Relaxed structures: Au3Ni on amorphous SiO2

The learned potential PET-MAD made the oxide and the electrode by melting and quenching. DFT then relaxed the atoms toward forces of 0.1 eV/Å.

A periodic stack of oxide and electrode (Au59Ni19O68Si34), relaxed in r2SCAN:
180
Lattice="10.5 0 0 0 10.5 0 0 0 26.4002" pbc="T T T"
O 1.52 2.357 0.066
O 4.898 9.158 0.073
Si 5.12 0.261 0.192
Si 1.967 6.474 0.253
O 6.227 6.87 0.337
O 1.499 4.922 0.394
O 3.688 0.933 0.472
Si 4.766 7.609 0.528
O 8.667 8.051 0.544
O 8.03 2.402 0.688
Si 2.476 1.721 1.181
Si 7.591 7.065 1.224
O 6.199 0.594 1.342
O 1.549 7.455 1.476
O 8.406 5.708 1.672
Si 7.55 1.321 1.861
O 1.502 0.736 2.01
O 4.421 7.7 2.094
O 8.673 0.183 2.224
O 3.098 2.807 2.217
O 7.055 7.686 2.607
Si 1.292 8.013 2.999
O 10.233 8.567 2.982
Si 8.661 5.353 3.232
Si 5.553 7.901 3.203
O 7.17 2.019 3.286
Si 9.328 9.844 3.479
Si 1.504 0.357 3.585
O 2.101 9.328 3.58
O 9.799 4.229 3.719
Si 3.25 2.786 3.838
O 5.607 9.413 3.758
O 7.257 4.956 3.948
O 1.824 6.772 3.907
O 10.475 0.313 4.179
O 4.754 2.414 4.254
O 9.364 6.467 4.257
O 5.21 6.823 4.308
O 2.317 1.53 4.368
O 2.868 4.263 4.383
Si 6.265 2.027 4.649
O 8.177 9.487 4.577
Si 2.38 5.696 5
Si 6.597 9.588 5.044
Si 9.999 5.183 5.102
O 6.351 0.628 5.483
Si 7.243 4.672 5.566
O 6.793 3.127 5.718
O 0.955 5.304 5.767
Si 5.183 6.892 5.947
O 3.533 6.33 5.963
O 8.793 4.786 6.143
O 6.105 8.387 6.055
O 6.227 5.665 6.332
Au 10.411 0.313 6.974
Au 1.398 2.228 8.326
Au 9.974 8.499 8.272
Au 9.184 2.344 8.379
Au 4.569 7.38 8.385
Au 2.223 9.935 8.465
Au 1.816 7.05 8.61
Au 6.537 2.521 8.663
Au 5.064 10.009 8.688
Au 3.953 1.949 8.846
Au 7.39 7.587 8.939
Au 7.789 10.402 8.916
Au 3.203 4.605 9.124
Au 0.47 4.631 9.169
Au 8.269 4.818 9.255
Ni 10.321 0.244 9.603
Au 5.776 5.441 9.892
Ni 9.753 6.761 10.068
Ni 5.845 1.008 10.782
Au 1.203 8.7 10.791
Ni 9.018 8.913 10.807
Au 10.063 2.57 11.048
Ni 7.42 3.093 11.03
Au 3.592 6.833 10.994
Ni 6.594 9.123 10.953
Au 1.887 0.988 11.054
Au 4.711 3.3 11.219
Ni 1.191 6.051 11.208
Au 3.969 9.649 11.234
Ni 7.754 6.862 11.464
Ni 9.469 5.013 11.72
Au 8.188 0.661 11.789
Au 2.054 3.775 11.901
Ni 9.989 7.327 12.389
Au 6.477 4.879 12.664
Au 5.527 7.636 12.789
Au 10.48 9.922 12.88
Ni 6.241 2.118 13.003
Ni 5.919 10.285 12.966
Au 3.676 1.628 13.122
Au 1.98 7.597 13.273
Au 8.609 3.094 13.463
Ni 0.655 5.384 13.474
Au 3.758 5.508 13.538
Au 8 8.678 13.501
Au 0.744 1.971 13.585
Au 3.693 9.497 14.049
Au 8.638 5.875 14.133
Au 7.685 0.728 14.797
Au 5.306 3.439 14.976
Au 10.356 7.881 15.036
Ni 5.205 0.851 15.136
Au 2.558 3.605 15.065
Au 6.078 6.183 15.148
Ni 5.976 8.904 15.184
Au 10.321 0.274 15.495
Au 10.378 3.976 15.456
Ni 1.783 6.075 15.478
Ni 3.805 7.415 15.501
Au 2.514 0.836 15.673
Ni 8.002 7.773 16.081
Au 7.764 3.725 16.202
Au 1.912 8.754 16.762
Au 4.368 9.949 17.216
Ni 1.533 4.367 17.323
Au 7.117 9.774 17.409
Au 5.988 1.834 17.506
Au 5.565 7.496 17.541
Au 3.447 2.67 17.631
Au 5.416 4.663 17.633
Au 0.046 6.61 17.557
Au 8.702 1.489 17.676
Au 0.872 1.812 17.725
Au 3.083 6.332 17.745
Au 9.778 9.292 17.698
Au 7.863 5.999 17.899
Au 9.67 3.982 18.325
Au 1.322 5.199 19.635
O 3.042 8.716 20.331
O 3.055 1.071 20.512
O 4.366 3.563 20.534
O 7.566 9.923 20.631
O 4.735 6.325 20.688
O 9.659 8.118 20.796
O 5.532 1.278 21.078
Si 4.229 7.846 21.081
O 5.325 9.056 21.147
Si 2.66 10.122 21.134
Si 4.126 2.091 21.225
O 1.051 10.069 21.268
Si 6.229 10.383 21.45
Si 4.644 4.876 21.49
Si 8.317 8.775 21.503
Si 0.091 8.947 21.896
O 7.255 7.735 22.171
O 5.946 4.42 22.418
O 3.355 4.934 22.495
O 3.658 7.571 22.58
O 9.26 9.572 22.617
O 3.407 10.115 22.606
O 3.592 2.39 22.748
O 6.783 0.108 22.968
O 0.884 8.031 22.952
Si 3.299 3.751 23.621
Si 3.807 8.844 23.565
Si 6.64 7.634 23.695
O 5.391 8.689 23.994
Si 6.005 4.636 24.074
O 5.971 6.244 24.087
O 8.106 1.909 24.442
O 1.875 3.806 24.385
Si 7.128 0.621 24.461
O 8.016 7.763 24.523
Si 1.132 8.256 24.54
O 4.593 3.996 24.611
O 2.636 8.896 24.7
O 7.248 4.164 25.033
O 5.699 0.876 25.198
O 10.374 9.068 25.175
O 1.162 6.851 25.298
O 7.937 10.114 25.439
Si 8.808 8.771 25.504
Si 8.343 3.044 25.588
O 9.885 3.629 25.563
Si 1.018 3.72 25.786
O 3.562 6.706 26.32

A periodic stack of oxide and electrode (Au59Ni19O68Si34), relaxed in r2SCAN:
180
Lattice="10.5 0 0 0 10.5 0 0 0 27.2463" pbc="T T T"
O 4.144 10.289 0.078
O 3.144 3.381 0.573
O 5.74 8.287 0.835
O 10.495 7.326 1.013
Si 7.138 7.509 1.015
Si 0.984 6.061 1.206
O 8.274 8.607 1.325
Si 4.726 9.449 1.305
O 0.166 4.676 1.435
O 2.152 1.113 1.824
O -0.001 9.877 1.843
Si 9.755 8.443 1.947
O 3.454 8.652 1.921
Si 2.898 2.572 1.978
O 5.478 0.054 2.222
O 6.99 6.376 2.196
O 10.356 2.087 2.321
Si 0.707 0.689 2.49
O 1.903 6.531 2.472
Si 0.34 3.61 2.652
O 4.285 2.318 2.751
O 1.944 3.483 2.923
O 4.426 6.321 2.86
Si 3.194 7.389 2.9
Si 5.037 1.046 3.411
Si 5.905 6.712 3.351
O 9.543 7.882 3.46
O 6.016 8.356 3.616
O 10.119 4.369 3.847
O 0.972 0.204 4.029
O 6.283 1.687 4.228
O 4.105 0.177 4.408
O 3.091 8.072 4.367
O 9.018 1.725 4.529
O 7.722 3.97 4.87
Si 7.542 2.33 4.952
O 6.169 6.423 4.951
Si 9.302 7.77 5.066
Si 9.24 4.573 5.172
Si 6.299 8.068 5.224
Si 3.674 9.339 5.217
O 9.31 6.18 5.499
Si 0.84 10.113 5.534
O 7.851 8.395 5.566
O 10.458 8.743 5.678
O 5.051 8.804 5.991
Si 9.494 1.926 6.133
O 2.36 9.804 6.081
O 9.924 3.522 6.26
O 0.128 0.807 6.412
O 7.853 1.876 6.534
Au 6.743 0.691 8.86
Au 9.397 7.129 8.936
Au 6.995 8.543 8.899
Au 2.731 9.698 8.915
Au 1.446 1.674 9.138
Au 1.495 4.444 9.13
Au 9.234 4.458 9.148
Au 1.612 7.187 9.088
Au 10.425 9.693 9.142
Au 9.232 1.742 9.222
Au 6.793 5.892 9.167
Au 4.352 7.321 9.237
Au 4.242 4.534 9.343
Au 4.198 1.708 9.368
Au 6.725 3.266 9.477
Ni 4.975 9.806 10.083
Ni 8.773 8.625 10.933
Ni 2.097 0.132 11.201
Au 2.528 2.998 11.433
Au 10.291 3.283 11.514
Au 6.273 7.827 11.539
Au 1.898 5.751 11.65
Ni 4.466 5.864 11.646
Au 6.979 0.019 11.677
Au 9.808 0.428 11.655
Au 9.648 6.051 11.723
Au 0.767 8.379 11.693
Au 3.595 8.46 11.782
Ni 4.303 0.763 11.909
Au 5.116 3.382 12.047
Au 7.755 2.608 12.277
Au 7.08 5.313 12.328
Ni 1.376 1.372 13.002
Au 8.424 7.951 13.365
Ni 3.342 4.88 13.594
Ni 5.672 9.347 13.623
Ni 1.106 3.667 13.692
Ni 9.244 4.323 13.682
Au 5.816 1.409 13.911
Ni 9.735 1.931 13.879
Ni 3.367 2.459 13.854
Au 2.25 7.286 13.923
Au 3.08 10.176 13.884
Au 5.244 6.728 14.019
Au 0.08 9.83 14.038
Ni 7.954 10.386 14.167
Au 0.268 5.828 15.17
Au 7.69 2.963 15.312
Au 5.159 4.167 15.344
Au 7.812 5.799 15.264
Ni 6.978 8.355 15.471
Au 1.43 1.362 15.654
Ni 10.209 3.378 15.833
Au 2.351 3.935 15.87
Ni 3.446 6.239 15.947
Au 4.474 8.77 15.881
Au 4.146 1.246 16.04
Au 9.476 8.209 15.984
Au 1.731 8.818 16.115
Au 9.34 0.765 16.189
Au 6.638 0.192 16.476
Ni 5.744 6.605 16.611
Au 5.904 2.649 17.83
Ni 0.631 2.654 18.048
Au 9.834 5.063 17.956
Au 8.575 2.549 18.225
Au 7.206 5.082 18.151
Au 0.69 10.448 18.197
Au 3.194 2.545 18.264
Au 4.55 5.044 18.293
Au 1.918 5.124 18.343
Au 3.373 7.551 18.306
Au 3.448 10.272 18.345
Au 0.633 7.611 18.364
Au 5.951 8.43 18.434
Au 8.447 7.522 18.492
Au 8.45 10.26 18.668
Ni 5.926 0.379 18.962
O 0.692 2.659 20.097
O 5.489 0.451 20.974
O 2.962 1.658 21.073
O 6.609 5.243 21.055
Si 1.365 1.616 21.233
O 0.803 0.113 21.276
Si 0.172 3.689 21.325
O 9.069 3.796 21.267
O 0.625 7.826 21.295
O 5.19 3.074 21.546
Si 4.472 1.661 21.583
O 0.794 5.161 21.613
Si 8.056 4.952 21.8
O 8.954 6.287 21.911
Si 0.061 6.526 22.1
Si 0.741 9.237 22.124
Si 5.819 4.386 22.236
O 0.827 2.637 22.408
Si 5.49 10.221 22.49
O 4.713 8.807 22.56
O 4.501 0.932 23.046
O 2.1 9.147 22.998
O 9.877 9.216 23.03
O 7.245 4.252 23.078
O 4.651 5.013 23.122
O 6.862 10.259 23.33
Si 3.471 8.581 23.622
O 0.243 6.889 23.701
O 3.343 7.03 24.041
Si 9.775 8.102 24.241
O 0.532 0.992 24.421
O 8.344 7.381 24.449
Si 4.378 5.859 24.477
O 5.785 6.554 24.894
O 3.86 9.414 24.933
Si 6.97 10.424 24.968
O 8.444 0.501 25.348
Si 7.058 7.385 25.433
Si 10.044 0.191 25.5
O 5.696 0.796 25.484
O 10.194 9.046 25.513
O 2.971 1.288 25.599
Si 1.412 1.715 25.645
O 3.744 4.859 25.59
O 6.733 8.961 25.607
Si 4.179 0.234 25.799
O 1.493 3.337 25.812
Si 2.571 4.312 26.595
O 0.371 0.954 26.727
O 7.459 6.761 26.867
O 1.898 5.692 27.154

A periodic stack of oxide and electrode (Au59Ni19O68Si34), relaxed in r2SCAN:
180
Lattice="10.5 0 0 0 10.5 0 0 0 27.7225" pbc="T T T"
Si 2.487 5.354 0.147
O 0.142 2.062 0.439
O 0.902 5.5 0.522
Si 1.163 9.553 0.486
Si 10.376 6.765 0.585
O 0.715 8.087 0.938
O 5.786 8.424 1.241
O 3.304 4.551 1.309
Si 3.452 2.925 1.454
O 9.211 6.674 1.688
O 1.15 0.045 1.757
Si 0.72 1.61 1.903
O 2.071 2.453 2.159
O 4.681 2.326 2.292
O 6.521 0.326 2.364
Si 6.303 9.197 2.562
O 10.088 1.836 3.042
O 7.717 8.493 3.028
Si 8.83 7.294 3.135
Si 5.812 1.574 3.171
O 5.005 9.025 3.533
O 6.726 2.795 3.732
O 8.224 6.041 3.949
O 10.236 7.689 3.892
O 2.759 0.193 4.244
O 5.237 0.853 4.511
Si 4.252 10.055 4.545
Si 9.887 2.347 4.591
O 9.932 3.981 4.551
O 4.108 4.88 4.898
O 1.728 6.013 4.985
Si 8.955 5.168 5.099
Si 0.524 7.104 5.213
Si 7.105 3.013 5.312
O 0.646 1.677 5.35
O 8.451 2.009 5.357
Si 2.136 1.054 5.525
O 3.164 2.307 5.697
O 7.712 4.435 5.822
Si 4.129 3.571 5.94
Si 3.075 5.768 5.89
O 4.077 9.26 5.923
O 9.851 6.219 5.975
O 1.18 8.35 5.991
O 5.669 3.014 6.138
O 2.116 0 6.75
O 3.279 7.149 6.705
Si 2.644 8.821 6.672
O 3.256 4.52 7.018
Au 7.619 7.905 8.74
Au 10.037 3.794 8.994
Au 7.572 5.26 8.965
Au 5.071 6.52 9.021
Au 10.09 6.483 8.956
Au 10.086 9.243 8.985
Au 5.13 9.162 9.139
Au 7.582 0.012 9.213
Au 2.393 9.06 9.158
Au 7.485 2.636 9.258
Au 4.96 1.308 9.36
Au 2.199 1.205 9.514
Au 2.224 3.826 9.542
Au 2.344 6.456 9.452
Au 4.954 3.952 9.706
Au 9.961 1.264 10.047
Ni 0.575 7.842 10.867
Au 6.641 7.2 11.313
Ni 4.147 6.06 11.422
Au 3.871 10.148 11.578
Au 7.023 4.347 11.678
Au 9.792 3.635 11.764
Au 9.213 6.353 11.849
Ni 7.743 1.828 11.872
Ni 2.669 7.862 11.895
Au 6.561 10.077 11.874
Au 1.196 10.227 11.895
Au 1.527 5.383 11.952
Au 9.109 9.331 11.976
Au 5.056 2.191 12.133
Au 1.9 2.5 12.102
Ni 9.861 1.334 12.889
Au 4.892 7.877 13.295
Au 4.847 4.648 13.386
Au 0.517 7.752 13.49
Au 7.14 6.22 13.902
Au 5.069 0.156 14.132
Au 8.189 3.338 14.062
Ni 0.433 3.382 14.146
Ni 7.697 0.854 14.217
Au 2.81 6.289 14.207
Au 2.59 9.433 14.219
Ni 1.358 1.109 14.307
Au 7.408 8.901 14.418
Ni 9.969 9.889 14.413
Au 9.774 5.635 14.649
Au 2.911 3.1 14.713
Au 5.605 2.629 15.168
Ni 9.803 1.603 15.262
Au 4.357 8.271 16.112
Au 1.471 4.951 16.241
Au 4.441 5.276 16.2
Au 9.26 7.845 16.202
Au 1.495 7.881 16.228
Au 3.431 0.714 16.315
Ni 9.662 3.696 16.311
Au 7.223 4.843 16.251
Ni 0.789 10.494 16.346
Ni 6.357 0.123 16.355
Ni 7.761 2.113 16.43
Ni 6.729 7.4 16.359
Ni 8.678 10.392 16.423
Ni 9.808 1.588 17.696
Au 5.388 2.18 18.021
Ni 7.534 8.992 18.011
Au 1.73 1.345 18.419
Au 3.085 3.712 18.399
Au 0.121 6.652 18.432
Au 10.131 9.491 18.417
Ni 7.598 0.857 18.496
Au 2.827 6.479 18.481
Au 2.494 9.232 18.478
Au 5.164 10.045 18.545
Au 8.148 3.592 18.565
Au 0.381 3.835 18.577
Au 7.948 6.473 18.558
Au 5.37 7.407 18.659
Au 5.602 4.753 18.766
O 7.566 1.141 20.505
O 9.842 2.349 21.182
O 10.029 10.179 21.206
Si 9.039 0.958 21.341
O 0.017 7.421 21.477
O 0.554 4.742 21.755
O 5.571 10.438 21.81
Si 6.688 1.103 21.97
Si 10.222 8.866 22.187
Si 10.354 3.373 22.319
Si 0.573 6.222 22.448
O 8.144 0.859 22.717
O 8.767 8.714 22.842
O 5.99 2.246 22.914
O 2.046 6.708 22.946
O 3.675 8.806 22.966
O 0.995 9.093 23.194
Si 4.942 9.768 23.183
O 0.878 2.524 23.252
O 9.107 3.827 23.281
Si 2.309 8.183 23.602
O 10.111 6.152 23.768
O 6.239 9.021 23.786
O 4.481 0.508 24.133
Si 7.819 8.864 24.121
Si 5.385 1.844 24.404
Si 9.532 4.822 24.513
Si 0.791 2.612 24.873
O 7.917 7.494 24.91
O 8.347 10.07 25.046
O 4.574 3.032 25.13
O 2.466 8.062 25.208
O 0.295 4.116 25.251
O 6.527 1.414 25.449
O 10.212 1.611 25.496
O 2.195 2.205 25.506
O 8.341 5.109 25.565
Si 7.471 0.336 26.169
Si 3.36 3.053 26.214
Si 8.193 6.609 26.198
O 4.775 8.241 26.446
O 2.812 4.546 26.49
Si 3.19 8.139 26.662
O 9.622 6.928 26.883
Si 9.987 1.123 27.016
O 6.77 9.664 26.992
O 0.096 10.131 27.139
O 8.394 1.121 27.222
O 6.963 6.924 27.198
Si 6.077 8.281 27.398
O 2.611 9.414 27.483
O 3.681 2.371 27.649
O 3.005 6.841 27.594

A periodic stack of oxide and electrode (Au59Ni19O68Si34), relaxed in r2SCAN:
180
Lattice="10.5 0 0 0 10.5 0 0 0 26.5766" pbc="T T T"
Si 2.011 2.635 0.007
O 4.096 9.09 0.036
Si 7.983 4.381 0.178
O 6.686 5.329 0.276
O 0.599 3.085 0.671
Si 5.197 5.751 0.731
O 9.306 5.081 0.782
O 8.847 9.334 0.818
O 7.774 3.014 1.01
O 3.152 2.501 1.108
O 1.333 5.566 1.261
Si 0.156 4.46 1.411
O 5.183 7.175 1.514
Si 4.104 8.389 1.516
O 4.588 4.623 1.702
O 2.641 7.798 1.853
O 5.554 2.162 1.998
Si 4.247 3.105 2.122
O 0.022 7.673 2.13
Si 9.71 9.065 2.15
Si 1.416 6.852 2.252
Si 7.058 2.598 2.393
O 0.291 10.239 2.386
O 4.46 9.499 2.618
O 10.457 4.216 3.006
O 7.939 1.457 3.135
O 1.561 1.71 3.42
O 6.915 3.855 3.436
O 8.65 9.169 3.366
O 3.699 3.134 3.643
O 8.03 6.622 3.626
O 1.55 6.197 3.743
Si 0.737 0.38 3.795
Si 4.999 9.656 4.135
Si 7.744 8.146 4.189
Si 0.68 4.924 4.287
O 6.236 8.626 4.303
O 5.396 0.696 4.399
Si 2.462 2.534 4.489
O 9.991 0.779 4.725
Si 8.554 1.419 4.657
O 1.559 9.868 4.736
Si 7.196 3.745 5.037
O 1.598 3.816 5.049
Si 8.554 6.177 5.136
O 8.617 2.961 5.172
O 10.02 5.531 5.25
O 3.915 9.334 5.278
O 2.868 1.443 5.627
O 7.562 0.66 5.688
O 7.407 5.188 5.72
O 8.379 7.73 5.678
Si 6.014 1.223 5.824
O 6.053 2.864 5.755
Si 2.698 10.278 5.861
O 5.251 0.669 7.074
Au 1.419 4.4 8.159
Au 7.894 8.466 8.197
Au 2.564 9.713 8.154
Au 10.349 9.755 8.24
Au 3.716 6.009 8.343
Au 1.196 7.191 8.346
Au 9.227 5.934 8.417
Au 6.479 6.001 8.441
Au 8.059 3.385 8.683
Au 7.95 0.664 8.768
Au 0.017 1.977 8.762
Ni 5.226 0.908 8.88
Au 2.831 1.929 8.874
Au 5.135 8.599 8.855
Au 5.205 3.559 9.125
Ni 9.707 7.942 10.041
Ni 3.077 7.822 10.195
Au 10.263 4.279 10.399
Au 2.917 4.378 10.61
Ni 4.994 6.198 10.608
Ni 3.667 10.169 10.553
Ni 6.185 10.156 10.631
Ni 6.82 2.049 10.684
Au 7.24 7.728 10.797
Au 1.084 9.633 10.835
Ni 4.471 1.9 11.047
Au 7.121 4.672 10.962
Au 1.116 6.653 11.187
Au 8.82 10.112 11.248
Au 1.504 1.911 11.312
Ni 4.874 8.375 11.611
Au 9.189 2.273 11.873
Au 9.132 6.201 12.251
Ni 2.629 8.656 12.582
Ni 0.924 4.253 12.68
Au 3.516 6.204 12.793
Au 6.272 0.726 12.866
Au 3.463 0.576 13.018
Au 3.391 3.363 13.12
Au 6.28 6.338 13.066
Au 6.251 3.417 13.223
Au 7.751 8.723 13.412
Au 0.157 9.345 13.593
Au 1.024 6.684 13.918
Au 0.975 1.687 14.032
Au 9.003 4.001 14.052
Au 4.728 8.605 14.093
Au 8.788 0.836 14.212
Au 8.997 6.653 15.077
Au 1.145 4.245 15.228
Au 4.628 2.124 15.314
Au 2.358 9.934 15.263
Au 3.886 4.949 15.356
Au 6.669 5.038 15.488
Ni 2.948 7.37 15.533
Au 6.42 10.382 15.501
Ni 7.219 2.45 15.574
Ni 6.654 7.718 15.601
Ni 8.744 9.156 15.762
Ni 9.813 2.435 15.905
Ni 0.5 8.163 15.901
Ni 4.525 8.961 16.587
Au 0.782 0.805 17.426
Au 8.584 0.877 17.523
Au 3.12 3.266 17.531
Au 5.14 6.631 17.502
Au 3.462 0.611 17.646
Au 8.206 3.685 17.636
Ni 5.622 4.063 17.629
Au 2.571 5.925 17.735
Au 10.449 6.257 17.672
Au 5.993 1.505 17.805
Au 7.799 6.398 17.778
Au 0.441 3.573 17.858
Au 2.059 8.642 17.893
Au 7.04 9.053 17.955
Au 9.819 8.925 18.086
Au 4.548 8.951 19.076
O 5.51 4.194 19.639
O 8.089 3.508 20.646
O 3.22 2.527 20.744
O 0.434 3.592 20.736
Si 4.303 3.791 20.759
Si 6.695 4.33 20.859
O 3.026 4.843 20.938
O 9.666 1.377 21.2
O 7.041 5.873 21.203
O 0.624 9.535 21.185
Si 9.498 2.985 21.327
Si 1.996 3.566 21.262
O 9.214 7.397 21.335
O 5.526 3.748 21.891
Si 10.264 8.403 22.041
Si 10.397 0.246 22.085
Si 7.958 6.779 22.189
O 1.824 3.319 22.844
O 9.419 9.627 22.789
O 9.284 3.334 22.88
O 7.155 8.009 22.87
O 0.65 7.568 23.108
O 0.785 0.914 23.265
O 8.551 5.832 23.349
O 2.842 5.466 23.728
Si 9.226 4.511 23.984
Si 1.786 4.308 24.106
O 5.425 9.786 24.142
Si 6.795 8.849 24.208
O 3.786 7.801 24.259
O 0.263 4.799 24.387
Si 0.871 7.982 24.676
O 1.627 9.415 24.709
Si 0.998 0.392 24.803
Si 3.197 6.469 24.929
O 7.89 9.75 24.924
O 8.313 4.025 25.208
Si 4.735 8.715 25.181
O 6.148 7.86 25.354
O 9.928 8.144 25.375
O 2.393 3.732 25.469
O 1.748 6.93 25.515
O 10.093 0.313 25.587
O 1.95 1.281 25.717
Si 9.175 9.512 25.833
O 4.192 5.889 26.038

A periodic stack of oxide and electrode (Au59Ni19O68Si34), relaxed in r2SCAN:
180
Lattice="10.5 0 0 0 10.5 0 0 0 27.4815" pbc="T T T"
O 5.72 4.183 0.059
Si 0.748 5.869 0.212
O 1.382 1.576 0.394
Si 0.448 2.923 0.539
O 4.621 7.823 0.633
O 7.386 9.338 0.705
O 0.993 4.401 0.868
O 0.902 9.506 0.902
O 0.28 6.952 1.331
Si 5.614 4.913 1.482
O 6.849 6.033 1.621
O 9.837 2.692 1.71
O 4.122 5.517 1.684
Si 3.967 7.133 1.928
Si 0.999 8.274 1.957
O 6.382 0.602 2.17
O 2.515 7.771 2.221
Si 7.504 9.885 2.189
O 8.997 10.453 2.483
O 6.196 4.112 2.819
O 8.861 4.801 3.047
Si 7.336 5.318 3.034
Si 9.647 3.392 3.16
O 4.853 7.407 3.222
O 7.222 8.709 3.289
O 0.317 8.823 3.342
Si 5.553 0.874 3.506
Si 10.087 10.248 3.681
O 0.776 0.885 3.83
O 4.18 1.702 3.79
O 0.608 3.512 3.889
O 5.125 9.9 4.033
O 8.789 2.438 4.133
Si 6.176 7.707 4.07
O 7.039 6.325 4.262
O 6.604 1.44 4.585
Si 0.964 2.211 4.805
O 9.208 10.474 5.06
Si 3.75 1.569 5.388
Si 8.992 1.554 5.493
O 2.388 2.367 5.516
O 5.561 8.077 5.576
Si 5.009 9.605 5.638
O 3.624 10.485 5.899
O 10.427 2.064 6.052
Si 6.367 1.45 6.198
O 4.937 2.244 6.315
O 7.871 1.864 6.636
O 6.106 10.384 6.563
Au 6.866 4.839 8.742
Au 9.641 6.691 8.711
Au 6.941 7.55 8.689
Au 4.185 4.946 8.765
Au 4.118 7.801 8.818
Au 1.499 4.761 8.89
Au 9.854 9.391 8.944
Au 3.46 2.338 9.107
Au 9.397 3.978 9.125
Au 2.032 9.903 9.143
Au 6.235 2.25 9.226
Ni 1.563 7.41 9.188
Au 7.26 10.171 9.161
Au 0.794 1.97 9.408
Au 4.612 10.413 9.739
Au 8.787 1.615 10.461
Ni 5.563 6.326 10.544
Ni 3.054 6.278 10.663
Au 8.246 5.998 10.995
Ni 2.215 3.478 11.126
Ni 0.263 10.407 11.085
Au 0.576 5.963 11.229
Ni 2.486 0.886 11.302
Ni 9.845 8.195 11.332
Ni 4.551 2.039 11.447
Ni 1.765 8.407 11.41
Au 7.209 8.51 11.49
Au 6.888 3.586 11.588
Au 4.401 8.507 11.696
Au 6.583 0.602 12.003
Au 4.354 4.517 12.053
Au 0.362 2.152 12.42
Au 6.056 6.506 13.066
Au 9.104 9.95 13.079
Au 3.046 6.721 13.211
Au 8.656 4.838 13.392
Ni 8.606 7.413 13.401
Ni 0.602 7.519 13.372
Au 1.504 10.119 13.394
Au 8.358 2.1 13.513
Au 2.918 2.482 13.5
Au 1.141 4.652 13.5
Au 4.319 0.141 13.559
Ni 5.577 2.542 13.628
Au 4.474 4.915 14.914
Au 5.775 8.639 14.91
Au 3.108 8.6 15.235
Au 6.746 0.75 15.406
Au 10.141 0.8 15.396
Au 9.99 3.49 15.449
Au 9.959 6.29 15.408
Au 7.056 3.542 15.528
Ni 2.323 0.926 15.585
Ni 2.114 6.109 15.552
Au 7.122 6.32 15.573
Ni 2.093 3.547 15.66
Au 8.343 8.918 15.668
Au 0.547 8.749 15.78
Au 4.46 2.449 16.101
Ni 4.464 10.422 16.374
Ni 4.542 6.856 16.592
Ni 3.276 4.865 17.298
Ni 5.835 4.881 17.369
Au 0.737 4.832 17.645
Au 8.43 4.823 17.778
Au 2.097 2.33 17.948
Au 9.776 2.251 17.935
Au 2.133 7.272 17.95
Au 2.083 10.076 17.914
Au 7.012 2.343 18.141
Au 9.801 7.29 18.143
Au 9.788 10.032 18.097
Au 7.045 10.056 18.096
Au 7.012 7.267 18.231
Au 4.569 8.726 18.404
Au 4.581 0.862 18.746
Au 4.544 3.471 19.044
Au 4.527 6.167 19.195
O 8.796 4.027 20.367
O 0.752 2.66 20.732
O 0.687 5.374 20.674
Si 10.35 3.992 20.974
O 1.928 0.222 21.615
O 1.968 7.846 21.662
Si 1.034 1.578 21.938
Si 8.208 4.382 21.893
Si 1.394 6.289 21.869
O 8.099 5.995 21.99
O 9.067 8.428 21.972
O 10.039 0.859 22.118
O 6.876 3.657 22.426
O 2.531 5.23 22.387
O 9.689 3.947 22.52
Si 1.838 9.301 22.466
Si 9.526 9.871 22.64
Si 9.119 6.993 22.774
O 0.16 6.503 22.873
O 1.815 2.602 23.035
O 4.32 3.4 23.253
O 0.425 9.356 23.308
Si 2.774 3.932 23.37
O 8.129 10.182 23.369
Si 5.882 3.115 23.615
O 2.91 9.491 23.659
O 6.223 1.527 23.843
O 8.665 6.874 24.318
Si 7.52 0.732 24.412
O 8.724 1.786 24.731
O 2.532 4.685 24.829
O 2.027 7.471 24.946
O 6.228 3.869 24.989
Si 2.489 9.044 25.166
Si 2.741 6.128 25.574
O 4.321 6.477 25.741
O 7.271 10.401 25.781
Si 8.844 6.568 25.892
O 1.455 10.067 25.919
O 3.84 9.073 26.038
O 6.286 8.073 26.117
Si 9.082 2.012 26.288
Si 6.905 4.074 26.436
O 7.756 5.448 26.351
O 10.245 5.948 26.427
O 10.274 3.065 26.542
Si 4.767 7.84 26.516
O 8.781 8.084 26.493
Si 7.474 9.028 26.633
O 9.691 0.603 26.92
O 7.754 2.749 26.889
O 2.217 6.166 27.104
Si 0.752 0.167 27.269
